Relaxed surfaces of CdGaSbTe (R3m)

Miller indices refer to the conventional cell with roughly a = 4.4 Å, c = 22.2 Å. A slab's termination, or an adsorbate's site, needn't be the most stable one. Unless it was free, the lattice is the bulk crystal's, which may come from another functional.

A (11-20) slab (7 Cd, 7 Ga, 7 Sb and 7 Te atoms), relaxed in PBEsol:
28
Lattice="7.6553 0 0 2.5518 7.3787 0 0 0 27.6394" pbc="T T F"
Te 5.132 6.15 6.857
Sb 7.772 2.921 7.016
Cd 0.325 0.241 7.629
Ga 5.422 3.737 7.829
Cd 6.274 7.252 9.189
Ga 8.812 3.545 9.371
Te 8.871 6.221 9.363
Sb 3.695 2.662 9.49
Te 5.055 6.183 11.535
Sb 7.607 2.736 11.618
Cd 10.147 7.338 11.598
Ga 5.048 3.506 11.65
Sb 3.741 2.697 13.82
Ga 8.862 3.559 13.82
Te 8.872 6.221 13.82
Cd 6.28 7.289 13.82
Sb 7.607 2.736 16.022
Ga 5.048 3.506 15.989
Cd 10.147 7.338 16.041
Te 5.055 6.183 16.104
Sb 3.695 2.662 18.15
Ga 8.812 3.545 18.269
Te 8.871 6.221 18.276
Cd 6.274 7.252 18.451
Ga 5.422 3.737 19.81
Cd 0.325 0.241 20.01
Sb 7.772 2.921 20.623
Te 5.132 6.15 20.783

A (01-18) slab (7 Cd, 7 Ga, 7 Sb and 7 Te atoms), relaxed in PBEsol with the first 12 atoms held:
28
Lattice="4.4198 0 0 0 12.5948 0 0 0 28.0085" pbc="T T F"
Te 0 1.771 11.675
Cd 2.21 3.47 11.847
Sb 0 8.194 11.849
Ga 2.21 9.702 11.757
Te 2.21 11.264 13.917
Ga 0 6.6 14
Cd 0 0.368 14.09
Sb 2.21 5.092 14.091
Ga 2.21 3.498 16.242
Te 0 8.162 16.16
Sb 0 1.99 16.334
Cd 2.21 9.861 16.332
Te 0 7.929 6.852
Sb 0 1.613 7.283
Cd 2.21 9.306 7.72
Ga 2.21 2.84 8.049
Cd 0 6.807 9.404
Ga 0 0.168 9.528
Te 2.21 5.013 9.475
Sb 2.21 11.278 9.634
Te 2.21 5.093 18.403
Ga 0 0.428 18.509
Sb 2.21 11.546 18.502
Cd 0 6.863 18.688
Cd 2.21 3.013 20.163
Ga 2.21 9.538 20.194
Te 0 1.587 20.925
Sb 0 8.354 21.024

A (10-14) slab (10 Cd, 10 Ga, 10 Sb and 10 Te atoms), relaxed in PBEsol with the first 20 atoms held:
40
Lattice="8.8396 0 0 0 8.9717 0 0 0 30.1832" pbc="T T F"
Sb 0 6.624 11.911
Sb 4.42 6.624 11.911
Te 0 1.962 12.033
Te 4.42 1.962 12.033
Cd 0 4.347 13.486
Cd 4.42 4.347 13.486
Ga 0 8.741 13.549
Ga 4.42 8.741 13.549
Sb 2.21 8.801 15.059
Sb 6.63 8.801 15.059
Te 2.21 4.139 15.181
Te 6.63 4.139 15.181
Cd 2.21 6.524 16.634
Cd 6.63 6.524 16.634
Ga 2.21 1.947 16.697
Ga 6.63 1.947 16.697
Sb 0 2.007 18.207
Sb 4.42 2.007 18.207
Te 0 6.316 18.329
Te 4.42 6.316 18.329
Cd 0 8.706 8.57
Sb 1.895 4.471 8.691
Ga 4.419 4.457 8.696
Sb 6.944 4.472 8.692
Te 2.608 8.683 8.742
Te 6.232 8.682 8.743
Cd 6.608 2.15 10.285
Cd 2.231 2.15 10.285
Ga 2.232 6.536 10.406
Ga 6.608 6.536 10.406
Ga 4.511 4.094 19.839
Ga 8.746 4.095 19.838
Cd 4.568 8.722 19.845
Cd 8.692 8.722 19.845
Ga 2.214 6.455 21.175
Sb 2.21 3.943 21.329
Sb 6.629 4.511 21.435
Te 2.21 8.9 21.585
Te 6.629 8.175 21.703
Cd 6.628 1.864 21.753
